Relaxed surfaces of Li9Nb14S28 (P-1)

Miller indices refer to the conventional cell with roughly a = 5.8 Å, b = 12.2 Å, c = 13.3 Å, alpha = 104.2°, beta = 90.0°, gamma = 103.9°. A slab's termination, or an adsorbate's site, needn't be the most stable one. Unless it was free, the lattice is the bulk crystal's, which may come from another functional.

A (001) slab (Li9Nb14S28), relaxed in r2SCAN with the first 26 atoms held:
51
Lattice="5.8276 0 0 2.919 11.7901 0 0 0 26.0312" pbc="T T F"
S 1.943 0.005 10.508
S 4.855 1.681 10.498
S 1.945 3.369 10.501
S 4.852 5.047 10.5
S 1.941 6.731 10.507
S 4.863 8.42 10.52
S 7.773 10.11 10.504
Li 2.921 1.699 12.182
Li 5.824 3.351 12.176
Li 5.825 6.661 12.178
Li 2.918 8.42 12.179
Li 5.838 10.18 12.181
S 6.8 8.42 13.838
S 3.893 0.003 13.858
S 0.972 1.682 13.857
S 3.89 3.369 13.861
S 6.801 5.045 13.85
S 3.89 6.73 13.854
S 3.895 10.109 13.852
Nb 2.914 1.682 15.413
Nb 5.839 3.372 15.424
Nb 2.901 5.051 15.398
Nb 5.841 6.732 15.419
Nb 2.916 8.423 15.404
Nb 5.839 10.104 15.419
Nb 2.925 11.788 15.4
S 4.86 1.68 7.404
S 1.946 3.37 7.403
S 4.855 5.053 7.406
S 1.944 6.737 7.406
S 4.857 8.421 7.416
S 7.775 10.106 7.408
S 4.861 11.787 7.406
Nb 2.913 1.683 8.923
Nb 5.83 3.367 8.923
Nb 2.91 5.055 8.936
Nb 5.832 6.732 8.928
Nb 2.903 8.42 8.933
Nb 5.834 10.109 8.93
Nb 2.92 11.786 8.938
S 0.964 1.697 17.006
S 3.901 3.373 16.998
S 6.788 5.056 16.99
S 3.901 6.735 16.989
S 6.791 8.417 16.982
S 3.908 10.101 16.995
S 6.8 11.771 17.002
Li 2.922 1.688 18.226
Li 2.894 5.061 18.227
Li 2.894 8.413 18.226
Li 2.926 11.781 18.223
